Relaxed crystal structures

Er2SnI2 (R-3m), relaxed in r2SCAN+rVV10:
{"group": "R-3m", "cell": {"a": 4.32, "c": 31.688}, "sites": [["Er", "6c", 0, 0, 0.3856], ["Sn", "3a", 0, 0, 0], ["I", "6c", 0, 0, 0.2206]]}
